Relaxed surfaces of Th2CBr3 (C2/m)

Miller indices refer to the conventional cell with roughly a = 18.2 Å, b = 4.2 Å, c = 11.7 Å, beta = 122.5°. A slab's termination, or an adsorbate's site, needn't be the most stable one. Unless it was free, the lattice is the bulk crystal's, which may come from another functional.

A (20-1) slab (12 Br, 4 C and 8 Th atoms), relaxed in r2SCAN+rVV10:
24
Lattice="4.1545 0 0 2.0772 10.1685 0 0 0 29.6803" pbc="T T F"
Br 4.154 8.155 7.798
Br 4.154 4.33 7.963
Th 2.077 6.271 9.13
Br 4.154 0.942 9.243
Th 4.154 9.141 10.667
C 2.077 7.978 10.764
Th 4.154 3.526 10.945
C 2.077 4.687 10.871
Br 2.077 1.556 12.368
Th 2.077 6.38 12.527
Br 4.154 8.399 13.622
Br 4.154 4.467 13.811
Br 4.154 0.503 15.87
Br 2.077 6.74 16.059
Th 4.154 8.758 17.153
Br 2.077 3.414 17.313
Th 4.154 1.445 18.735
C 2.077 0.283 18.809
C 4.154 7.161 18.917
Th 2.077 5.997 19.014
Br 4.154 4.028 20.437
Th 4.154 8.867 20.55
Br 4.154 0.64 21.717
Br 2.077 6.984 21.883

A (40-3) slab (24 Br, 8 C and 16 Th atoms), relaxed in r2SCAN+rVV10:
48
Lattice="4.1545 0 0 2.0772 24.198 0 0 0 32.6678" pbc="T T F"
Br 4.154 8.001 7.774
Br 4.154 4.397 9.234
Br 2.077 11.924 9.407
Th 2.077 6.604 9.675
Th 4.154 9.83 10.151
C 2.077 8.736 10.624
Br 4.154 22.646 11.22
Br 4.154 1.686 11.608
C 2.077 5.733 11.861
Th 4.154 4.681 12.339
Br 4.154 19.086 12.62
Th 2.077 7.901 12.822
Br 4.154 10.28 13.099
Th 2.077 21.299 13.089
Th 2.077 0.315 13.611
C 2.077 23.448 14.081
Br 2.077 3.313 14.356
Br 2.077 13.104 14.571
Br 4.154 6.559 14.699
Br 4.154 16.314 14.96
C 2.077 20.372 15.253
Th 4.154 19.298 15.702
Br 2.077 9.457 16.003
Th 2.077 22.513 16.264
Th 4.154 11.72 16.404
Br 2.077 0.578 16.665
Th 2.077 14.934 16.966
C 4.154 13.86 17.415
Br 2.077 17.918 17.708
Br 4.154 3.475 17.969
Br 4.154 21.129 18.097
Br 2.077 6.722 18.312
C 4.154 10.785 18.587
Th 2.077 9.719 19.057
Th 4.154 12.934 19.579
Br 2.077 23.952 19.568
Th 2.077 2.134 19.846
Br 2.077 15.146 20.048
Th 4.154 5.354 20.329
C 2.077 4.302 20.807
Br 4.154 8.348 21.06
Br 2.077 11.587 21.448
C 2.077 1.298 22.044
Th 4.154 0.205 22.517
Th 2.077 3.43 22.993
Br 4.154 22.309 23.261
Br 4.154 5.637 23.434
Br 4.154 2.033 24.893

A (40-1) slab (18 Br, 6 C and 12 Th atoms), relaxed in r2SCAN+rVV10:
36
Lattice="4.1545 0 0 2.0772 19.5802 0 0 0 30.7799" pbc="T T F"
Br 4.154 3.215 7.823
Br 4.154 6.912 9.151
Th 2.077 4.669 9.672
Br 4.154 18.885 9.66
Th 4.154 1.449 10.27
C 2.077 2.565 10.679
Br 2.077 9.113 11.691
C 2.077 5.618 11.833
Br 2.077 12.779 11.954
Th 4.154 6.727 12.192
Th 2.077 3.453 12.842
Br 4.154 1.127 13.223
Br 2.077 16.334 13.448
Th 4.154 14.059 13.832
Th 2.077 10.796 14.308
Br 4.154 4.873 14.631
C 4.154 11.876 14.734
Br 4.154 8.408 14.787
C 4.154 14.899 16.046
Br 4.154 18.367 15.993
Br 2.077 2.321 16.149
Th 2.077 15.979 16.472
Th 4.154 12.716 16.948
Br 2.077 10.44 17.332
Br 2.077 6.068 17.557
Th 4.154 3.741 17.938
Th 2.077 0.467 18.588
Br 2.077 13.996 18.826
C 4.154 1.577 18.947
Br 2.077 17.662 19.089
C 4.154 4.63 20.101
Th 2.077 5.746 20.51
Th 4.154 2.525 21.108
Br 4.154 7.89 21.12
Br 2.077 0.283 21.629
Br 2.077 3.979 22.957

A (10-1) slab (12 Br, 4 C and 8 Th atoms), relaxed in r2SCAN+rVV10:
24
Lattice="4.1545 0 0 0 14.9935 0 0 0 28.8472" pbc="T T F"
Br 2.077 13.887 8.143
Br 0 3.08 8.937
Th 2.077 1.176 10.086
Br 2.077 10.659 10.332
Th 0 12.911 10.291
C 0 0.205 10.771
C 0 12.52 12.611
Br 2.077 2.228 12.889
Th 0 14.839 13.093
Br 2.077 8.515 13.27
Th 2.077 11.589 13.301
Br 0 5.299 13.646
Br 2.077 13.937 15.201
Th 0 7.646 15.546
Br 0 10.72 15.577
Th 2.077 4.397 15.755
Br 0 2.015 15.958
C 2.077 6.715 16.236
C 2.077 4.038 18.077
Br 0 8.576 18.515
Th 2.077 6.325 18.556
Th 0 3.066 18.761
Br 2.077 1.162 19.91
Br 0 5.349 20.705
